Relaxed structures: Fd-3m MgCu2(100) on P-43m Cu3TaSe4(100)

5 cells of MgCu2(100) on 4 of Cu3TaSe4(100), with [031] along [001]; the film is strained by +2.4% and +2.4% in the plane and −2.2% along its normal. The learned potential PET-MAD placed the film on the substrate, for up to three pairs of terminations. DFT then relaxed up to 6 Å on each side of the interface, with the rest of the substrate held and the rest of the film rigid, and the same atoms of each slab alone.

The interface (118 Cu, 35 Mg, 64 Se and 16 Ta atoms), relaxed in r2SCAN+rVV10:
233
Lattice="0 11.2388 0 -11.2388 0 0 0 0 48" pbc="T T F"
Cu -8.438 2.812 7.389
Cu -2.819 8.431 7.389
Se -9.867 1.375 8.518
Se -4.233 1.387 8.477
Se -6.999 4.24 8.516
Se -1.388 4.231 8.481
Se -9.852 7.006 8.477
Se -4.248 6.995 8.518
Se -7.008 9.85 8.481
Se -1.38 9.859 8.516
Ta -2.812 2.809 9.814
Ta -8.432 8.429 9.814
Cu -2.877 0.002 9.912
Cu -5.619 2.743 9.912
Cu -0.004 2.867 9.915
Cu -8.496 5.622 9.912
Cu -2.756 5.614 9.911
Cu 0 8.363 9.912
Cu -5.624 8.486 9.915
Cu -8.375 11.233 9.911
Ta -8.433 2.81 9.964
Ta -2.814 8.429 9.964
Se -1.417 1.409 11.274
Se -4.212 4.203 11.277
Se -7.036 7.028 11.274
Se -9.831 9.823 11.277
Se -7.019 1.39 11.35
Se -9.849 4.224 11.353
Se -1.399 7.009 11.35
Se -4.23 9.843 11.353
Cu -8.429 2.81 12.712
Cu -2.81 2.81 12.712
Cu -8.429 8.429 12.712
Cu -2.81 8.429 12.712
Se -9.842 1.397 14.109
Se -4.222 1.397 14.109
Se -7.017 4.222 14.109
Se -1.397 4.222 14.109
Se -9.842 7.017 14.109
Se -4.222 7.017 14.109
Se -7.017 9.842 14.109
Se -1.397 9.842 14.109
Cu -8.429 0 15.521
Cu -2.81 0 15.521
Ta -8.429 2.81 15.521
Cu -5.619 2.81 15.521
Ta -2.81 2.81 15.521
Cu 0 2.81 15.521
Cu -8.429 5.619 15.521
Cu -2.81 5.619 15.521
Ta -8.429 8.429 15.521
Cu -5.619 8.429 15.521
Ta -2.81 8.429 15.521
Cu 0 8.429 15.521
Se -7.017 1.397 16.934
Se -1.397 1.397 16.934
Se -9.842 4.222 16.934
Se -4.222 4.222 16.934
Se -7.017 7.017 16.934
Se -1.397 7.017 16.934
Se -9.842 9.842 16.934
Se -4.222 9.842 16.934
Cu -8.429 2.81 18.331
Cu -2.81 2.81 18.331
Cu -8.429 8.429 18.331
Cu -2.81 8.429 18.331
Se -9.842 1.397 19.728
Se -4.222 1.397 19.728
Se -7.017 4.222 19.728
Se -1.397 4.222 19.728
Se -9.842 7.017 19.728
Se -4.222 7.017 19.728
Se -7.017 9.842 19.728
Se -1.397 9.842 19.728
Cu -8.429 0 21.141
Cu -2.81 0 21.141
Ta -8.429 2.81 21.141
Cu -5.619 2.81 21.141
Ta -2.81 2.81 21.141
Cu 0 2.81 21.141
Cu -8.429 5.619 21.141
Cu -2.81 5.619 21.141
Ta -8.429 8.429 21.141
Cu -5.619 8.429 21.141
Ta -2.81 8.429 21.141
Cu 0 8.429 21.141
Se -7.017 1.397 22.553
Se -1.397 1.397 22.553
Se -9.842 4.222 22.553
Se -4.222 4.222 22.553
Se -7.017 7.017 22.553
Se -1.397 7.017 22.553
Se -9.842 9.842 22.553
Se -4.222 9.842 22.553
Cu -8.407 2.832 23.908
Cu -8.447 8.413 23.87
Cu -2.801 2.818 24.004
Cu -2.783 8.454 23.984
Se -9.8 1.414 25.244
Se -9.82 6.955 25.209
Se -7.062 9.907 25.155
Se -7.025 4.258 25.257
Se -1.484 4.212 25.439
Se -4.128 7.09 25.386
Se -1.464 9.809 25.441
Se -4.117 1.479 25.492
Cu -5.636 8.508 26.459
Cu -11.166 2.888 26.571
Cu -5.629 2.873 26.646
Cu -11.234 8.329 26.552
Ta -8.425 8.445 26.58
Cu -8.374 0.041 26.662
Ta -8.413 2.832 26.692
Cu -8.444 5.622 26.693
Cu -2.839 5.656 26.731
Cu -2.781 0.021 26.833
Ta -2.807 2.869 27.127
Ta -2.816 8.48 27.061
Se -0.996 1.206 27.899
Se -4.553 4.538 27.947
Se -4.621 10.104 27.872
Se -1.119 6.781 27.981
Se -6.97 7.067 27.987
Se -9.852 9.855 27.968
Se -7.037 1.45 28.152
Se -9.791 4.218 28.157
Cu -8.398 8.503 29.437
Cu -1.768 10.643 29.433
Cu -1.796 2.31 29.839
Cu -1.677 8.133 29.81
Cu -8.463 0.035 29.871
Cu -3.857 3.406 29.878
Cu -6.191 4.602 29.948
Cu -8.395 5.745 29.863
Cu -10.698 6.958 29.939
Cu -3.872 9.156 29.872
Cu -6.167 10.075 29.943
Cu -10.693 1.119 29.963
Mg -8.447 2.885 30.481
Mg -3.986 0.714 30.646
Mg -1.689 5.115 30.592
Mg -6.13 7.395 30.722
Mg -10.681 9.636 30.737
Cu -0.038 2.911 31.523
Cu -10.118 5.164 31.533
Cu -3.391 7.407 31.52
Cu -6.745 0.621 31.552
Cu -1.163 0.654 31.574
Cu -5.599 2.886 31.553
Cu -4.479 5.132 31.565
Cu -9.01 7.395 31.564
Cu -7.855 9.63 31.569
Cu -2.23 9.628 31.59
Mg -2.801 2.907 32.343
Mg -7.332 5.11 32.342
Mg -9.53 0.684 32.352
Mg -0.598 7.384 32.37
Mg -5.028 9.653 32.385
Cu -2.832 0.083 33.228
Cu -5.071 1.215 33.224
Cu -7.324 2.346 33.182
Cu -9.551 3.449 33.18
Cu -0.555 4.593 33.199
Cu -2.781 5.717 33.182
Cu -5.063 6.82 33.218
Cu -7.314 7.946 33.245
Cu -9.542 9.083 33.251
Cu -0.553 10.222 33.252
Mg -0.559 1.783 34.053
Mg -5.062 4.024 34.063
Mg -9.557 6.273 34.054
Mg -2.806 8.512 34.059
Mg -7.31 10.766 34.057
Cu -8.99 1.776 34.91
Cu -3.371 1.776 34.91
Cu -7.866 4.024 34.91
Cu -2.247 4.024 34.91
Cu -6.742 6.271 34.91
Cu -1.123 6.271 34.91
Cu -5.618 8.519 34.91
Cu 0.001 8.519 34.91
Cu -10.114 10.767 34.91
Cu -4.495 10.767 34.91
Mg -6.179 1.775 35.737
Mg -10.674 4.023 35.737
Mg -3.931 6.27 35.737
Mg -8.426 8.518 35.737
Mg -1.683 10.766 35.737
Cu -8.425 0.087 36.58
Cu -10.68 1.216 36.58
Cu -1.682 2.335 36.58
Cu -3.936 3.464 36.58
Cu -6.177 4.583 36.58
Cu -8.432 5.712 36.58
Cu -10.673 6.831 36.58
Cu -1.689 7.959 36.58
Cu -3.93 9.078 36.58
Cu -6.184 10.207 36.58
Mg -3.932 0.653 37.414
Mg -8.428 2.901 37.414
Mg -1.685 5.149 37.414
Mg -6.18 7.396 37.414
Mg -10.676 9.644 37.414
Cu -6.74 0.652 38.271
Cu -1.118 0.652 38.272
Cu -11.235 2.9 38.271
Cu -5.614 2.9 38.272
Cu -10.109 5.147 38.272
Cu -4.492 5.148 38.271
Cu -8.988 7.396 38.271
Cu -3.366 7.395 38.272
Cu -7.861 9.643 38.272
Cu -2.244 9.643 38.271
Mg -9.548 0.651 39.091
Mg -2.804 2.899 39.091
Mg -7.3 5.147 39.091
Mg -0.557 7.395 39.091
Mg -5.052 9.643 39.091
Cu -2.825 0.101 39.929
Cu -5.037 1.207 39.932
Cu -7.32 2.349 39.929
Cu -9.532 3.455 39.932
Cu -0.577 4.596 39.929
Cu -2.789 5.703 39.932
Cu -5.072 6.844 39.929
Cu -7.284 7.951 39.932
Cu -9.568 9.092 39.929
Cu -0.541 10.198 39.932
Mg -0.554 1.776 40.677
Mg -5.05 4.023 40.677
Mg -9.545 6.271 40.677
Mg -2.802 8.519 40.677
Mg -7.298 10.767 40.677

The strained slab of Fd-3m MgCu2(100) alone (70 Cu and 35 Mg atoms), relaxed in r2SCAN+rVV10:
105
Lattice="0 11.2388 0 -11.2388 0 0 0 0 24" pbc="T T F"
Cu -8.485 0.141 6.653
Cu -10.622 1.215 6.653
Cu -1.742 2.388 6.653
Cu -3.878 3.462 6.653
Cu -6.237 4.636 6.653
Cu -8.374 5.71 6.653
Cu -10.733 6.884 6.653
Cu -1.631 7.958 6.653
Cu -3.99 9.132 6.653
Cu -6.126 10.206 6.653
Mg -3.934 0.677 7.239
Mg -8.43 2.925 7.239
Mg -1.686 5.173 7.239
Mg -6.182 7.42 7.239
Mg -10.677 9.668 7.239
Cu -6.739 0.688 8.195
Cu -1.13 0.667 8.194
Cu -11.235 2.936 8.195
Cu -5.625 2.915 8.194
Cu -10.121 5.162 8.194
Cu -4.492 5.184 8.195
Cu -8.987 7.431 8.195
Cu -3.377 7.41 8.194
Cu -7.873 9.658 8.194
Cu -2.244 9.679 8.195
Mg -9.553 0.677 9.057
Mg -2.81 2.924 9.057
Mg -7.306 5.172 9.057
Mg -0.562 7.42 9.057
Mg -5.058 9.668 9.057
Cu -2.816 0.114 9.865
Cu -5.052 1.24 9.864
Cu -7.311 2.362 9.865
Cu -9.547 3.488 9.864
Cu -0.568 4.61 9.865
Cu -2.804 5.736 9.864
Cu -5.064 6.858 9.865
Cu -7.299 7.984 9.864
Cu -9.559 9.105 9.865
Cu -0.556 10.232 9.864
Mg -0.562 1.801 10.716
Mg -5.058 4.049 10.716
Mg -9.553 6.297 10.716
Mg -2.81 8.545 10.716
Mg -7.305 10.793 10.716
Cu -8.992 1.802 11.566
Cu -3.372 1.802 11.566
Cu -7.868 4.05 11.566
Cu -2.248 4.05 11.566
Cu -6.744 6.297 11.566
Cu -1.124 6.297 11.566
Cu -5.62 8.545 11.566
Cu -0.001 8.545 11.566
Cu -10.115 10.793 11.566
Cu -4.496 10.793 11.566
Mg -6.18 1.801 12.393
Mg -10.676 4.049 12.393
Mg -3.932 6.297 12.393
Mg -8.428 8.544 12.393
Mg -1.685 10.792 12.393
Cu -8.427 0.114 13.236
Cu -10.681 1.242 13.236
Cu -1.683 2.361 13.236
Cu -3.938 3.49 13.236
Cu -6.179 4.609 13.236
Cu -8.433 5.738 13.236
Cu -10.674 6.857 13.236
Cu -1.69 7.985 13.236
Cu -3.931 9.104 13.236
Cu -6.186 10.233 13.236
Mg -3.934 0.679 14.071
Mg -8.429 2.927 14.071
Mg -1.686 5.175 14.071
Mg -6.182 7.422 14.071
Mg -10.677 9.67 14.071
Cu -6.741 0.678 14.927
Cu -1.119 0.678 14.928
Cu -11.237 2.926 14.927
Cu -5.615 2.926 14.928
Cu -10.111 5.174 14.928
Cu -4.494 5.174 14.927
Cu -8.989 7.422 14.927
Cu -3.367 7.421 14.928
Cu -7.863 9.669 14.928
Cu -2.246 9.669 14.927
Mg -9.549 0.677 15.748
Mg -2.806 2.925 15.748
Mg -7.301 5.173 15.748
Mg -0.558 7.421 15.748
Mg -5.054 9.669 15.748
Cu -2.826 0.127 16.585
Cu -5.038 1.233 16.588
Cu -7.322 2.375 16.585
Cu -9.534 3.481 16.588
Cu -0.578 4.622 16.585
Cu -2.79 5.729 16.588
Cu -5.074 6.87 16.585
Cu -7.286 7.977 16.588
Cu -9.57 9.118 16.585
Cu -0.542 10.225 16.588
Mg -0.556 1.802 17.333
Mg -5.051 4.049 17.333
Mg -9.547 6.297 17.333
Mg -2.804 8.545 17.333
Mg -7.299 10.793 17.333

The interface (118 Cu, 35 Mg, 64 Se and 16 Ta atoms), relaxed in r2SCAN+rVV10:
233
Lattice="0 11.2388 0 -11.2388 0 0 0 0 48" pbc="T T F"
Cu -8.438 2.812 7.324
Cu -2.819 8.431 7.324
Se -4.233 1.387 8.412
Se -1.388 4.231 8.416
Se -9.852 7.006 8.412
Se -7.008 9.85 8.416
Se -9.867 1.375 8.453
Se -6.999 4.24 8.451
Se -4.248 6.995 8.453
Se -1.38 9.859 8.451
Ta -2.812 2.809 9.749
Ta -8.432 8.429 9.749
Cu -2.877 0.002 9.848
Cu -5.619 2.743 9.847
Cu -8.496 5.622 9.848
Cu -2.756 5.614 9.846
Cu 0 8.363 9.847
Cu -8.375 11.233 9.846
Ta -8.433 2.81 9.899
Cu -0.004 2.867 9.85
Ta -2.814 8.429 9.899
Cu -5.624 8.486 9.85
Se -1.417 1.409 11.21
Se -4.212 4.203 11.212
Se -7.036 7.028 11.21
Se -9.831 9.823 11.212
Se -7.019 1.39 11.286
Se -9.849 4.224 11.289
Se -1.399 7.009 11.286
Se -4.23 9.843 11.289
Cu -8.429 2.81 12.647
Cu -2.81 2.81 12.647
Cu -8.429 8.429 12.647
Cu -2.81 8.429 12.647
Se -9.842 1.397 14.044
Se -4.222 1.397 14.044
Se -7.017 4.222 14.044
Se -1.397 4.222 14.044
Se -9.842 7.017 14.044
Se -4.222 7.017 14.044
Se -7.017 9.842 14.044
Se -1.397 9.842 14.044
Cu -8.429 0 15.456
Cu -2.81 0 15.456
Ta -8.429 2.81 15.456
Cu -5.619 2.81 15.456
Ta -2.81 2.81 15.456
Cu 0 2.81 15.456
Cu -8.429 5.619 15.456
Cu -2.81 5.619 15.456
Ta -8.429 8.429 15.456
Cu -5.619 8.429 15.456
Ta -2.81 8.429 15.456
Cu 0 8.429 15.456
Se -7.017 1.397 16.869
Se -1.397 1.397 16.869
Se -9.842 4.222 16.869
Se -4.222 4.222 16.869
Se -7.017 7.017 16.869
Se -1.397 7.017 16.869
Se -9.842 9.842 16.869
Se -4.222 9.842 16.869
Cu -8.429 2.81 18.266
Cu -2.81 2.81 18.266
Cu -8.429 8.429 18.266
Cu -2.81 8.429 18.266
Se -9.842 1.397 19.663
Se -4.222 1.397 19.663
Se -7.017 4.222 19.663
Se -1.397 4.222 19.663
Se -9.842 7.017 19.663
Se -4.222 7.017 19.663
Se -7.017 9.842 19.663
Se -1.397 9.842 19.663
Cu -8.429 0 21.076
Cu -2.81 0 21.076
Ta -8.429 2.81 21.076
Cu -5.619 2.81 21.076
Ta -2.81 2.81 21.076
Cu 0 2.81 21.076
Cu -8.429 5.619 21.076
Cu -2.81 5.619 21.076
Ta -8.429 8.429 21.076
Cu -5.619 8.429 21.076
Ta -2.81 8.429 21.076
Cu 0 8.429 21.076
Se -7.017 1.397 22.488
Se -1.397 1.397 22.488
Se -9.842 4.222 22.488
Se -4.222 4.222 22.488
Se -7.017 7.017 22.488
Se -1.397 7.017 22.488
Se -9.842 9.842 22.488
Se -4.222 9.842 22.488
Cu -8.465 2.788 23.873
Cu -2.703 2.914 23.861
Cu -8.53 8.331 23.858
Cu -2.764 8.46 23.873
Se -7.103 9.782 25.146
Se -4.125 1.469 25.157
Se -7.071 4.223 25.226
Se -4.158 7.028 25.228
Se -9.91 1.424 25.265
Se -1.296 4.284 25.291
Se -9.933 6.96 25.292
Se -1.316 9.823 25.264
Cu -2.706 0.077 26.524
Cu -5.605 2.792 26.514
Cu -5.626 8.46 26.51
Cu -8.513 11.174 26.523
Ta -2.785 2.877 26.644
Cu -2.689 5.703 26.649
Ta -8.444 8.376 26.633
Ta -8.418 2.772 26.673
Cu -8.529 5.552 26.655
Ta -2.811 8.479 26.674
Cu -11.219 2.843 26.752
Cu -0.006 8.406 26.754
Se -6.912 1.213 27.818
Se -4.319 10.044 27.808
Se -4.307 4.364 27.926
Se -6.931 6.911 27.946
Se -1.45 1.433 28.115
Se -9.764 9.817 28.119
Se -9.738 4.117 28.252
Se -1.489 7.138 28.257
Cu -3.99 2.436 29.307
Cu -7.283 8.864 29.301
Mg -0.006 0.027 30.11
Mg -2.301 4.547 30.072
Mg -8.963 6.755 30.078
Mg -6.672 2.312 30.158
Mg -4.592 8.993 30.16
Cu -9.015 3.978 30.735
Cu -2.244 7.327 30.736
Cu -2.238 1.67 30.787
Cu -9.02 9.634 30.796
Cu -4.479 0.683 30.88
Cu -11.189 2.86 30.871
Cu -6.703 5.093 30.905
Cu -4.553 6.209 30.907
Cu -0.071 8.446 30.874
Cu -6.78 10.619 30.878
Mg -8.995 1.153 31.706
Mg -0.011 5.651 31.716
Mg -2.264 10.15 31.704
Mg -4.501 3.42 31.754
Mg -6.761 7.885 31.753
Cu -6.257 1.1 32.526
Cu -0.576 1.146 32.492
Cu -7.36 3.37 32.477
Cu -1.691 3.408 32.465
Cu -8.473 5.643 32.478
Cu -2.783 5.66 32.478
Cu -9.569 7.895 32.469
Cu -3.899 7.933 32.477
Cu -10.682 10.158 32.496
Cu -5.003 10.204 32.527
Mg -10.111 3.41 33.341
Mg -1.147 7.894 33.342
Mg -3.355 1.156 33.37
Mg -5.63 5.653 33.38
Mg -7.902 10.148 33.372
Cu -10.139 0.609 34.21
Cu -7.894 1.724 34.221
Cu -5.638 2.838 34.18
Cu -3.373 3.967 34.187
Cu -1.131 5.084 34.205
Cu -10.127 6.219 34.205
Cu -7.884 7.337 34.188
Cu -5.619 8.466 34.18
Cu -3.364 9.58 34.22
Cu -1.119 10.697 34.209
Mg -5.628 0.033 35.025
Mg -1.119 2.289 35.012
Mg -7.874 4.53 35.014
Mg -3.384 6.774 35.014
Mg -10.138 9.015 35.013
Cu -8.438 0.033 35.893
Cu -2.819 0.033 35.893
Cu -9.562 2.281 35.893
Cu -3.943 2.281 35.893
Cu -10.686 4.528 35.893
Cu -5.067 4.528 35.893
Cu -6.191 6.776 35.893
Cu -0.571 6.776 35.893
Cu -7.314 9.024 35.893
Cu -1.695 9.024 35.893
Mg -0.01 0.033 36.713
Mg -6.753 2.28 36.713
Mg -2.258 4.528 36.713
Mg -9.001 6.776 36.713
Mg -4.505 9.024 36.713
Cu -4.502 0.598 37.573
Cu -2.258 1.718 37.573
Cu -0.007 2.846 37.573
Cu -9.001 3.966 37.573
Cu -6.75 5.093 37.573
Cu -4.506 6.214 37.573
Cu -2.255 7.341 37.573
Cu -0.01 8.462 37.573
Cu -8.998 9.589 37.573
Cu -6.753 10.709 37.573
Mg -9 1.157 38.379
Mg -4.505 3.405 38.379
Mg -0.009 5.652 38.379
Mg -6.752 7.9 38.379
Mg -2.257 10.148 38.379
Cu -6.188 1.151 39.241
Cu -0.576 1.166 39.241
Cu -7.319 3.413 39.241
Cu -1.693 3.399 39.241
Cu -8.436 5.647 39.241
Cu -2.823 5.661 39.241
Cu -9.567 7.909 39.241
Cu -3.94 7.895 39.241
Cu -10.684 10.142 39.241
Cu -5.071 10.157 39.241
Mg -3.379 1.162 40.148
Mg -10.122 3.409 40.148
Mg -5.627 5.657 40.148
Mg -1.131 7.905 40.148
Mg -7.875 10.153 40.148
Cu -10.067 0.626 40.784
Cu -7.934 1.693 40.784
Cu -5.571 2.874 40.784
Cu -3.439 3.941 40.784
Cu -1.075 5.121 40.784
Cu -10.182 6.189 40.784
Cu -7.819 7.369 40.784
Cu -5.686 8.436 40.784
Cu -3.323 9.617 40.784
Cu -1.191 10.684 40.784

The strained slab of Fd-3m MgCu2(100) alone (70 Cu and 35 Mg atoms), relaxed in r2SCAN+rVV10:
105
Lattice="0 11.2388 0 -11.2388 0 0 0 0 24" pbc="T T F"
Mg -0.009 0.034 6.651
Mg -6.752 2.288 6.651
Mg -2.254 4.534 6.651
Mg -8.997 6.781 6.651
Mg -4.503 9.027 6.65
Cu -4.473 0.618 7.407
Cu -2.283 1.709 7.407
Cu -11.215 2.864 7.407
Cu -9.025 3.956 7.408
Cu -6.72 5.113 7.408
Cu -4.529 6.205 7.407
Cu -2.225 7.361 7.407
Cu -0.035 8.452 7.408
Cu -8.968 9.607 7.408
Cu -6.778 10.7 7.408
Mg -8.999 1.16 8.231
Mg -4.501 3.409 8.233
Mg -0.005 5.655 8.233
Mg -6.75 7.905 8.233
Mg -2.255 10.15 8.234
Cu -6.185 1.16 9.063
Cu -0.57 1.164 9.062
Cu -7.312 3.414 9.064
Cu -1.689 3.407 9.064
Cu -8.433 5.655 9.064
Cu -2.817 5.66 9.063
Cu -9.56 7.908 9.063
Cu -3.937 7.902 9.064
Cu -10.68 10.15 9.064
Cu -5.064 10.156 9.062
Mg -3.376 1.162 9.922
Mg -10.119 3.409 9.922
Mg -5.624 5.657 9.922
Mg -1.129 7.904 9.922
Mg -7.872 10.153 9.922
Cu -10.122 0.605 10.751
Cu -7.872 1.72 10.751
Cu -5.625 2.852 10.752
Cu -3.376 3.968 10.751
Cu -1.13 5.1 10.751
Cu -10.12 6.215 10.751
Cu -7.873 7.348 10.752
Cu -5.624 8.464 10.751
Cu -3.378 9.596 10.752
Cu -1.129 10.711 10.751
Mg -5.624 0.039 11.584
Mg -1.129 2.286 11.584
Mg -7.872 4.534 11.584
Mg -3.377 6.782 11.584
Mg -10.12 9.029 11.584
Cu -8.434 0.038 12.446
Cu -2.815 0.038 12.446
Cu -9.558 2.286 12.446
Cu -3.939 2.286 12.446
Cu -10.682 4.534 12.446
Cu -5.062 4.534 12.446
Cu -6.186 6.782 12.446
Cu -0.567 6.782 12.446
Cu -7.31 9.03 12.446
Cu -1.691 9.03 12.446
Mg -0.006 0.038 13.266
Mg -6.749 2.286 13.266
Mg -2.253 4.534 13.266
Mg -8.997 6.781 13.266
Mg -4.501 9.029 13.266
Cu -4.498 0.603 14.126
Cu -2.254 1.724 14.126
Cu -0.003 2.851 14.126
Cu -8.997 3.972 14.126
Cu -6.746 5.099 14.126
Cu -4.501 6.22 14.126
Cu -2.251 7.347 14.126
Cu -0.006 8.467 14.126
Cu -8.994 9.594 14.126
Cu -6.749 10.715 14.126
Mg -8.996 1.162 14.932
Mg -4.5 3.41 14.932
Mg -0.005 5.658 14.932
Mg -6.748 7.906 14.932
Mg -2.253 10.153 14.932
Cu -6.184 1.157 15.794
Cu -0.571 1.171 15.794
Cu -7.315 3.419 15.794
Cu -1.688 3.405 15.794
Cu -8.432 5.652 15.794
Cu -2.819 5.667 15.794
Cu -9.562 7.915 15.794
Cu -3.936 7.9 15.794
Cu -10.679 10.148 15.794
Cu -5.067 10.162 15.794
Mg -3.375 1.167 16.701
Mg -10.118 3.415 16.701
Mg -5.623 5.663 16.701
Mg -1.127 7.91 16.701
Mg -7.87 10.158 16.701
Cu -10.062 0.632 17.337
Cu -7.93 1.699 17.337
Cu -5.567 2.879 17.337
Cu -3.434 3.946 17.337
Cu -1.071 5.127 17.337
Cu -10.178 6.194 17.337
Cu -7.815 7.375 17.337
Cu -5.682 8.442 17.337
Cu -3.319 9.623 17.337
Cu -1.187 10.69 17.337
